Relaxed structures from a DFT study of Sn at the (11-21)[1-100] symmetric tilt grain boundary in hcp Ru

They can include metastable forms and reference structures, such as a clean host or a free molecule. Learned potentials proposed many of the starting structures, and made any amorphous part.

A slab (Ru159Sn, net moment 1.3 μB), relaxed in r2SCAN with the first 28 atoms held:
160
Lattice="9.3673 0 0 -4.6836 8.9433 0 0 0 37.85" pbc="T T F"
Ru 1.324 0.808 16.659
Ru 6.008 0.808 16.659
Ru -1.018 5.279 16.659
Ru 3.666 5.279 16.659
Ru -0.171 2.824 17.26
Ru 4.512 2.824 17.26
Ru -2.513 7.295 17.26
Ru 2.17 7.295 17.26
Ru 3.639 0.375 17.881
Ru 8.323 0.375 17.881
Ru 1.298 4.847 17.881
Ru 5.981 4.847 17.881
Ru 2.342 2.521 18.608
Ru 7.025 2.521 18.608
Ru 0 6.993 18.608
Ru 4.683 6.993 18.608
Ru 1.017 0.392 19.326
Ru 5.701 0.392 19.326
Ru -1.324 4.863 19.326
Ru 3.359 4.863 19.326
Ru 0.151 2.844 19.934
Ru 4.834 2.844 19.934
Ru -2.191 7.316 19.934
Ru 2.492 7.316 19.934
Ru 3.34 0.829 20.549
Ru 8.024 0.829 20.549
Ru 0.998 5.301 20.549
Ru 5.682 5.301 20.549
Sn 1.361 4.03 6.189
Ru 6.063 4.059 6.482
Ru -0.951 8.522 6.483
Ru 3.723 8.53 6.487
Ru 2.154 1.557 7.039
Ru 6.823 1.602 7.042
Ru -0.216 6.116 7.048
Ru 4.496 6.125 7.061
Ru 3.774 3.681 7.632
Ru -3.3 8.132 7.636
Ru 1.377 8.129 7.611
Ru -1.015 3.658 7.659
Ru -0.188 1.209 8.246
Ru 4.503 1.203 8.229
Ru -2.522 5.695 8.236
Ru 2.178 5.72 8.258
Ru 1.343 3.24 8.927
Ru 6.025 3.256 8.897
Ru -0.994 7.724 8.923
Ru 3.698 7.738 8.931
Ru 2.135 0.817 9.541
Ru 6.823 0.817 9.543
Ru -0.189 5.285 9.546
Ru 4.488 5.293 9.545
Ru -0.974 2.843 10.192
Ru 3.702 2.848 10.184
Ru -3.318 7.309 10.204
Ru 1.365 7.316 10.207
Ru -0.197 0.409 10.847
Ru 4.486 0.4 10.838
Ru -2.54 4.877 10.842
Ru 2.141 4.883 10.83
Ru 1.366 2.44 11.487
Ru 6.048 2.436 11.501
Ru -0.978 6.902 11.496
Ru 3.703 6.909 11.502
Ru 2.15 0 12.137
Ru 6.83 0 12.133
Ru -0.194 4.467 12.127
Ru 4.488 4.465 12.126
Ru -0.982 2.032 12.771
Ru 3.706 2.031 12.765
Ru -3.324 6.501 12.77
Ru 1.363 6.501 12.768
Ru 2.147 4.062 13.412
Ru 6.829 4.063 13.413
Ru -0.196 8.533 13.411
Ru 4.49 8.535 13.412
Ru 1.363 1.623 14.06
Ru 6.047 1.62 14.064
Ru -0.978 6.091 14.065
Ru 3.706 6.091 14.065
Ru -0.199 3.65 14.713
Ru 4.485 3.651 14.715
Ru -2.542 8.123 14.714
Ru 2.143 8.123 14.718
Ru 3.702 1.2 15.352
Ru 8.385 1.199 15.353
Ru 1.358 5.67 15.353
Ru 6.043 5.668 15.356
Ru 2.177 3.227 15.993
Ru 6.861 3.226 15.996
Ru -0.165 7.698 15.995
Ru 4.519 7.698 15.997
Ru 2.49 3.248 21.213
Ru 7.174 3.248 21.213
Ru 0.148 7.72 21.212
Ru 4.832 7.72 21.213
Ru 5.645 1.222 21.85
Ru -1.381 5.693 21.85
Ru 3.304 5.693 21.85
Ru 0.961 1.222 21.85
Ru 0.177 3.672 22.487
Ru 4.861 3.672 22.487
Ru -2.165 8.143 22.487
Ru 2.519 8.143 22.487
Ru 3.298 1.64 23.141
Ru 7.982 1.64 23.141
Ru 0.957 6.111 23.141
Ru 5.64 6.111 23.141
Ru 2.517 4.081 23.789
Ru 7.201 4.081 23.789
Ru 0.175 8.552 23.789
Ru 4.859 8.552 23.789
Ru 0.957 2.053 24.435
Ru 5.641 2.053 24.435
Ru -1.385 6.524 24.435
Ru 3.299 6.524 24.435
Ru 2.515 0.02 25.076
Ru 7.198 0.02 25.076
Ru 0.173 4.492 25.076
Ru 4.856 4.492 25.076
Ru 3.3 2.455 25.716
Ru 7.983 2.456 25.716
Ru 0.958 6.927 25.716
Ru 5.642 6.927 25.716
Ru 0.176 0.423 26.352
Ru 4.86 0.423 26.352
Ru -2.165 4.895 26.352
Ru 2.518 4.895 26.352
Ru 0.956 2.869 27.009
Ru 5.639 2.869 27.009
Ru -1.386 7.34 27.009
Ru 3.298 7.34 27.009
Ru 2.519 0.831 27.65
Ru 7.203 0.83 27.65
Ru 0.178 5.302 27.65
Ru 4.861 5.302 27.65
Ru -1.39 3.28 28.303
Ru 3.294 3.28 28.303
Ru -3.732 7.751 28.303
Ru 0.952 7.751 28.303
Ru 0.162 1.25 28.927
Ru 4.846 1.25 28.927
Ru -2.179 5.722 28.927
Ru 2.504 5.722 28.927
Ru 0.976 3.681 29.625
Ru 5.66 3.681 29.625
Ru -1.366 8.153 29.625
Ru 3.318 8.153 29.625
Ru 2.541 1.669 30.234
Ru 7.225 1.669 30.234
Ru 0.2 6.141 30.234
Ru 4.883 6.141 30.234
Ru -1.375 4.093 30.792
Ru 3.309 4.093 30.792
Ru -3.717 8.565 30.792
Ru 0.967 8.565 30.792
Ru 0.183 2.039 31.358
Ru 4.867 2.039 31.358
Ru -2.159 6.51 31.358
Ru 2.525 6.51 31.358
